Relaxed structures from a DFT study of the (30-31)[1-210] symmetric tilt grain boundary in AlB2-type TiB2

They can include metastable forms and reference structures, such as a clean host or a free molecule. Learned potentials proposed many of the starting structures, and made any amorphous part.

One form of the boundary (60 B and 30 Ti atoms), relaxed in r2SCAN:
90
Lattice="3.0248 0 0 -1.5124 10.0151 0 0 0 25.4982" pbc="T T T"
B 0 1.998 0.315
B 0 8.689 0.324
Ti 1.512 3.796 0.744
B 0 5.609 1.138
B 1.512 8.908 1.187
Ti 1.512 0.658 1.592
B 0 2.437 1.992
B 1.512 5.846 1.977
Ti 0 7.617 2.424
B 1.512 2.638 2.838
B 1.512 9.337 2.913
Ti 0 4.474 3.212
B 1.512 6.37 3.644
B 0 9.57 3.787
Ti 0 1.309 4.051
B 1.512 3.124 4.477
B 0 6.553 4.523
B 1.512 0.119 5.426
B 0 3.369 5.426
Ti 1.512 5.132 5.426
Ti 1.512 8.32 5.426
B 0 6.553 6.329
B 1.512 3.124 6.375
Ti 0 1.309 6.801
B 0 9.57 7.065
B 1.512 6.37 7.208
Ti 0 4.474 7.64
B 1.512 9.337 7.939
B 1.512 2.638 8.014
Ti 0 7.617 8.428
B 0 2.437 8.86
B 1.512 5.846 8.875
Ti 1.512 0.658 9.26
B 0 5.609 9.714
B 1.512 8.908 9.665
Ti 1.512 3.796 10.108
B 0 1.998 10.537
B 0 8.689 10.528
Ti 1.512 6.914 10.968
B 1.512 1.778 11.382
B 0 5.125 11.383
Ti 0 0 11.801
B 1.512 4.89 12.218
B 0 8.237 12.219
Ti 0 3.101 12.633
B 1.512 1.326 13.073
B 1.512 8.018 13.065
Ti 0 6.219 13.493
B 0 1.107 13.936
B 1.512 4.406 13.887
Ti 0 9.357 14.341
B 0 4.169 14.726
B 1.512 7.578 14.741
Ti 1.512 2.399 15.173
B 0 7.377 15.587
B 0 0.678 15.662
Ti 1.512 5.541 15.961
B 0 3.645 16.393
B 1.512 0.445 16.536
Ti 1.512 8.706 16.8
B 0 6.891 17.226
B 1.512 3.462 17.272
Ti 0 1.695 18.175
Ti 0 4.883 18.175
B 1.512 6.646 18.175
B 0 9.896 18.175
B 1.512 3.462 19.078
B 0 6.891 19.124
Ti 1.512 8.706 19.55
B 1.512 0.445 19.814
B 0 3.645 19.957
Ti 1.512 5.541 20.389
B 0 0.678 20.688
B 0 7.377 20.763
Ti 1.512 2.399 21.178
B 0 4.169 21.624
B 1.512 7.578 21.609
Ti 0 9.357 22.009
B 0 1.107 22.414
B 1.512 4.406 22.463
Ti 0 6.219 22.857
B 1.512 1.326 23.277
B 1.512 8.018 23.286
Ti 0 3.101 23.717
B 1.512 4.89 24.132
B 0 8.237 24.132
Ti 0 0 24.55
B 1.512 1.778 24.968
B 0 5.125 24.967
Ti 1.512 6.914 25.382

One form of the boundary (120 B and 60 Ti atoms), relaxed in r2SCAN:
180
Lattice="6.0496 0 0 1.5124 10.0151 0 0 0 25.726" pbc="T T T"
B 2.268 9.867 0.131
B 5.293 9.869 0.129
B 2.269 3.203 0.153
B 5.293 3.205 0.154
Ti 0.757 4.978 0.548
Ti 3.78 4.978 0.548
B 2.269 6.754 0.938
B 5.293 6.755 0.944
B 2.267 0.089 0.972
B 5.295 0.089 0.971
Ti 0.756 1.879 1.403
Ti 3.781 1.876 1.404
B 2.269 3.651 1.848
B 5.293 3.65 1.848
B 3.773 6.974 1.779
B 6.814 6.975 1.779
Ti 2.268 8.779 2.224
Ti 5.293 8.773 2.213
B 2.269 0.572 2.653
B 5.293 0.57 2.653
B 0.757 3.868 2.708
B 3.78 3.868 2.708
Ti 2.269 5.638 3.096
Ti 5.293 5.64 3.074
B 3.764 7.425 3.441
B 6.823 7.425 3.441
B 0.756 0.807 3.501
B 3.781 0.81 3.498
Ti 2.267 2.571 3.964
Ti 5.295 2.576 3.967
B 5.294 7.66 4.187
B 2.268 7.641 4.336
B 0.758 4.295 4.442
B 3.78 4.296 4.441
Ti 3.776 9.445 4.707
Ti 6.811 9.447 4.706
B 0.756 1.292 5.202
B 3.781 1.31 5.189
B 2.268 4.532 5.327
B 5.294 4.534 5.317
Ti 3.78 6.314 5.515
Ti 6.807 6.315 5.514
B 5.294 8.158 5.765
B 2.259 1.479 6.081
B 5.303 1.478 6.08
B 2.268 8.004 6.082
B 3.885 8.257 6.861
B 6.702 8.257 6.861
Ti 3.78 0.076 6.98
Ti 0.763 3.309 6.985
Ti 3.775 3.317 6.993
B 2.267 5.16 6.973
B 5.294 5.229 6.974
B 5.293 6.968 6.958
Ti 2.27 10.005 7.019
B 2.265 1.501 7.884
B 5.297 1.501 7.886
B 5.294 8.169 8.151
Ti 3.766 6.385 8.42
Ti 6.82 6.384 8.422
B 2.268 4.585 8.63
B 5.293 4.598 8.642
B 0.756 1.322 8.775
B 3.781 1.351 8.773
Ti 3.794 9.503 9.275
Ti 6.793 9.505 9.275
B 0.76 4.363 9.513
B 3.777 4.364 9.514
B 2.269 7.726 9.668
B 5.294 7.71 9.744
Ti 2.267 2.626 9.992
Ti 5.295 2.631 9.989
B 0.756 0.863 10.471
B 3.781 0.862 10.464
B 3.763 7.486 10.511
B 6.824 7.487 10.511
Ti 2.269 5.707 10.863
Ti 5.293 5.705 10.87
B 0.757 3.927 11.247
B 3.78 3.927 11.246
B 2.268 0.629 11.314
B 5.294 0.627 11.313
Ti 2.269 8.828 11.736
Ti 5.294 8.827 11.738
B 2.269 3.712 12.109
B 5.293 3.71 12.107
B 3.778 7.031 12.181
B 6.809 7.032 12.181
Ti 0.755 1.937 12.557
Ti 3.782 1.935 12.558
B 2.268 0.146 12.992
B 5.294 0.148 12.994
B 2.269 6.81 13.017
B 5.293 6.812 13.016
Ti 3.782 5.038 13.411
Ti 6.805 5.037 13.41
B 2.269 3.261 13.807
B 5.293 3.262 13.801
B 2.267 9.926 13.834
B 5.295 9.926 13.835
Ti 3.781 8.139 14.267
Ti 6.806 8.136 14.266
B 0.748 3.04 14.642
B 3.789 3.041 14.642
B 2.269 6.365 14.711
B 5.293 6.365 14.711
Ti 2.269 1.242 15.076
Ti 5.293 1.236 15.087
B 2.269 9.445 15.516
B 5.293 9.443 15.516
B 3.782 6.147 15.571
B 6.805 6.148 15.571
Ti 2.269 4.375 15.937
Ti 5.293 4.378 15.959
B 0.739 2.59 16.304
B 3.798 2.59 16.304
B 3.781 9.205 16.361
B 6.806 9.208 16.364
Ti 2.267 7.439 16.83
Ti 5.295 7.444 16.827
B 2.268 2.355 17.05
B 5.293 2.374 17.199
B 3.782 5.719 17.304
B 6.804 5.72 17.305
Ti 0.751 0.568 17.569
Ti 3.786 0.57 17.57
B 3.781 8.705 18.052
B 6.806 8.724 18.065
B 2.268 5.481 18.18
B 5.294 5.483 18.19
Ti 0.755 3.701 18.377
Ti 3.782 3.701 18.378
B 2.268 1.857 18.628
B 5.294 2.011 18.945
B 2.258 8.537 18.943
B 5.303 8.536 18.944
B 0.86 1.758 19.724
B 3.677 1.758 19.724
B 2.269 3.047 19.821
B 2.268 4.786 19.837
B 5.295 4.855 19.836
Ti 6.799 6.706 19.848
Ti 3.782 9.939 19.843
Ti 5.292 0.01 19.882
Ti 3.787 6.698 19.856
B 2.265 8.514 20.749
B 5.297 8.515 20.747
B 2.268 1.847 21.014
Ti 0.742 3.631 21.285
Ti 3.796 3.63 21.283
B 2.268 5.417 21.505
B 5.294 5.43 21.493
B 3.781 8.664 21.636
B 6.806 8.693 21.638
Ti 0.769 0.51 22.138
Ti 3.767 0.512 22.138
B 3.785 5.651 22.377
B 6.802 5.652 22.376
B 5.293 2.289 22.531
B 2.268 2.305 22.607
Ti 2.267 7.384 22.852
Ti 5.295 7.389 22.855
B 3.781 9.153 23.327
B 6.806 9.152 23.334
B 0.738 2.528 23.374
B 3.799 2.529 23.374
Ti 2.269 4.31 23.733
Ti 5.293 4.309 23.726
B 3.782 6.088 24.109
B 6.805 6.088 24.11
B 2.268 9.388 24.176
B 5.294 9.386 24.177
Ti 2.268 1.188 24.601
Ti 5.293 1.187 24.599
B 0.753 2.983 25.044
B 3.784 2.985 25.044
B 2.269 6.305 24.97
B 5.293 6.303 24.972
Ti 3.78 8.08 25.421
Ti 6.807 8.078 25.42

One form of the boundary (60 B and 30 Ti atoms), relaxed in r2SCAN:
90
Lattice="3.0248 0 0 -1.5124 10.0151 0 0 0 25.7374" pbc="T T T"
Ti 1.512 6.938 0.349
B 0 2.024 0.735
B 0 8.712 0.801
Ti 1.512 3.812 1.172
B 0 5.625 1.585
B 1.512 8.922 1.656
Ti 1.512 0.704 2.039
B 0 2.488 2.447
B 1.512 5.861 2.431
Ti 0 7.615 2.913
B 1.512 2.724 3.237
B 1.512 9.337 3.38
Ti 0 4.513 3.609
B 1.512 6.315 4.13
B 0 9.57 4.26
Ti 0 1.32 4.432
B 0 6.485 5.022
B 1.512 2.118 5.793
B 1.512 0.276 5.906
Ti 1.512 4.98 5.879
Ti 1.512 8.313 5.939
B 0 3.195 6.051
B 0 6.458 6.809
B 1.512 3.128 7.1
Ti 0 1.332 7.391
B 0 9.559 7.571
B 1.512 6.291 7.695
Ti 0 4.437 8.222
B 1.512 9.318 8.452
B 1.512 2.649 8.708
Ti 0 7.587 8.921
B 1.512 5.823 9.404
B 0 2.42 9.499
Ti 1.512 0.63 9.828
B 1.512 8.877 10.197
B 0 5.587 10.257
Ti 1.512 3.777 10.703
B 0 1.965 11.15
B 0 8.659 11.058
Ti 1.512 6.89 11.508
B 0 5.11 11.942
B 1.512 1.745 11.977
Ti 1.512 9.98 12.371
B 1.512 4.868 12.779
B 0 8.211 12.764
Ti 0 3.077 13.218
B 1.512 7.991 13.604
B 1.512 1.303 13.669
Ti 0 6.203 14.041
B 0 1.093 14.525
B 1.512 4.39 14.453
Ti 0 9.311 14.908
B 0 4.154 15.299
B 1.512 7.527 15.316
Ti 1.512 2.4 15.782
B 0 7.291 16.106
B 0 0.678 16.249
Ti 1.512 5.502 16.478
B 0 3.7 16.999
B 1.512 0.445 17.129
Ti 1.512 8.695 17.3
B 1.512 3.53 17.891
Ti 0 5.035 18.747
B 0 7.897 18.661
Ti 0 1.702 18.808
B 0 9.739 18.775
B 1.512 6.82 18.92
B 1.512 3.557 19.678
B 0 6.887 19.969
Ti 1.512 8.683 20.259
B 1.512 0.456 20.439
B 0 3.724 20.563
Ti 1.512 5.578 21.091
B 0 0.697 21.32
B 0 7.366 21.577
Ti 1.512 2.428 21.789
B 0 4.192 22.272
B 1.512 7.595 22.368
Ti 0 9.385 22.696
B 0 1.138 23.065
B 1.512 4.428 23.126
Ti 0 6.239 23.572
B 1.512 1.356 23.926
B 1.512 8.05 24.019
Ti 0 3.125 24.377
B 1.512 4.905 24.811
B 0 8.27 24.846
Ti 0 0.035 25.24
B 1.512 1.804 25.633
B 0 5.147 25.648

The cleaved cell (60 B and 30 Ti atoms, net moment 0.8 μB), relaxed in r2SCAN:
90
Lattice="3.0248 0 0 -1.5124 10.0151 0 0 0 38.4982" pbc="T T F"
B 1.512 6.968 6.503
B 0 6.881 6.993
Ti 1.512 5.004 7.595
B 1.512 1.955 7.692
B 0 3.138 7.9
B 1.512 0.283 8.036
Ti 1.512 8.403 8.33
B 0 6.475 8.747
B 1.512 3.124 8.93
Ti 0 1.37 9.367
B 1.512 6.274 9.612
B 0 9.643 9.653
Ti 0 4.459 10.088
B 1.512 9.381 10.515
B 1.512 2.697 10.606
Ti 0 7.604 10.888
B 1.512 5.82 11.327
B 0 2.478 11.433
Ti 1.512 0.684 11.821
B 0 5.596 12.187
B 1.512 8.912 12.199
Ti 1.512 3.809 12.641
B 0 8.688 13.047
B 0 2.016 13.091
Ti 1.512 6.912 13.457
B 1.512 1.791 13.928
B 0 5.134 13.883
Ti 0 0.002 14.334
B 1.512 4.903 14.731
B 0 8.236 14.734
Ti 0 3.113 15.167
B 1.512 1.335 15.609
B 1.512 8.016 15.578
Ti 0 6.225 16.007
B 1.512 4.42 16.406
B 0 1.114 16.467
Ti 0 9.361 16.863
B 0 4.182 17.249
B 1.512 7.581 17.257
Ti 1.512 2.407 17.699
B 0 7.381 18.105
B 0 0.686 18.19
Ti 1.512 5.551 18.483
B 0 3.657 18.914
B 1.512 0.452 19.061
Ti 1.512 8.711 19.318
B 0 6.9 19.746
B 1.512 3.472 19.794
Ti 0 1.698 20.703
Ti 0 4.892 20.696
B 1.512 6.654 20.698
B 0 9.899 20.697
B 1.512 3.472 21.6
B 0 6.896 21.65
Ti 1.512 8.706 22.073
B 1.512 0.447 22.336
B 0 3.657 22.48
Ti 1.512 5.548 22.91
B 0 0.684 23.206
B 0 7.379 23.292
Ti 1.512 2.405 23.691
B 0 4.179 24.149
B 1.512 7.579 24.136
Ti 0 9.361 24.528
B 0 1.115 24.932
B 1.512 4.416 24.989
Ti 0 6.223 25.393
B 1.512 1.338 25.787
B 1.512 8.018 25.814
Ti 0 3.115 26.241
B 1.512 4.896 26.663
B 0 8.238 26.653
Ti 0 0.006 27.062
B 1.512 1.788 27.474
B 0 5.129 27.505
Ti 1.512 6.911 27.943
B 0 2.017 28.314
B 0 8.692 28.344
Ti 1.512 3.8 28.769
B 0 5.591 29.214
B 1.512 8.918 29.189
Ti 1.512 0.701 29.563
B 0 2.451 30.022
B 1.512 5.805 30.081
Ti 0 7.625 30.402
B 1.512 2.696 30.882
B 1.512 9.329 30.958
Ti 0 4.422 31.175
B 0 9.695 31.652
Ti 0 1.297 31.995

The cleaved cell (60 B and 30 Ti atoms, net moment 0.5 μB), relaxed in r2SCAN with forces of up to 0.20 eV/Å left:
90
Lattice="3.0248 0 0 -1.5124 10.0151 0 0 0 38.4982" pbc="T T F"
Ti 1.512 5.012 6.924
B 1.512 1.956 6.964
B 0 3.153 7.159
B 1.512 0.247 7.266
Ti 1.512 8.438 7.668
B 0 6.483 7.984
B 1.512 3.133 8.196
Ti 0 1.383 8.628
B 1.512 6.304 8.849
B 0 9.657 8.928
Ti 0 4.48 9.34
B 1.512 9.397 9.794
B 1.512 2.709 9.873
Ti 0 7.615 10.141
B 1.512 5.834 10.592
B 0 2.49 10.697
Ti 1.512 0.696 11.084
B 0 5.61 11.45
B 1.512 8.926 11.473
Ti 1.512 3.824 11.9
B 0 8.701 12.315
B 0 2.031 12.355
Ti 1.512 6.923 12.72
B 0 5.148 13.147
B 1.512 1.806 13.191
Ti 0 0.016 13.601
B 1.512 4.916 13.992
B 0 8.249 13.999
Ti 0 3.126 14.434
B 1.512 8.029 14.841
B 1.512 1.348 14.872
Ti 0 6.238 15.273
B 0 1.128 15.731
B 1.512 4.433 15.669
Ti 0 9.375 16.127
B 0 4.196 16.512
B 1.512 7.594 16.521
Ti 1.512 2.421 16.962
B 0 7.395 17.37
B 0 0.699 17.455
Ti 1.512 5.564 17.746
B 0 3.67 18.179
B 1.512 0.465 18.326
Ti 1.512 8.723 18.584
B 0 6.912 19.009
B 1.512 3.486 19.059
Ti 0 1.713 19.965
Ti 0 4.906 19.96
B 1.512 6.669 19.963
B 0 9.914 19.962
B 1.512 3.486 20.864
B 0 6.913 20.912
Ti 1.512 8.724 21.339
B 1.512 0.463 21.6
B 0 3.672 21.744
Ti 1.512 5.565 22.176
B 0 0.701 22.469
B 0 7.394 22.555
Ti 1.512 2.421 22.957
B 0 4.194 23.412
B 1.512 7.594 23.399
Ti 0 9.376 23.792
B 0 1.129 24.193
B 1.512 4.43 24.253
Ti 0 6.238 24.658
B 1.512 1.352 25.048
B 1.512 8.032 25.08
Ti 0 3.128 25.502
B 1.512 4.909 25.93
B 0 8.254 25.918
Ti 0 0.023 26.318
B 1.512 1.803 26.736
B 0 5.14 26.773
Ti 1.512 6.927 27.197
B 0 2.03 27.578
B 0 8.708 27.61
Ti 1.512 3.798 28.026
B 1.512 8.942 28.448
B 0 5.592 28.47
Ti 1.512 0.715 28.816
B 0 2.462 29.286
B 1.512 5.819 29.323
Ti 0 7.636 29.719
B 1.512 2.679 30.144
B 1.512 9.395 30.183
Ti 0 4.436 30.487
B 0 9.719 30.92
B 1.512 6.25 31.075
Ti 0 1.307 31.256
B 0 6.39 31.574
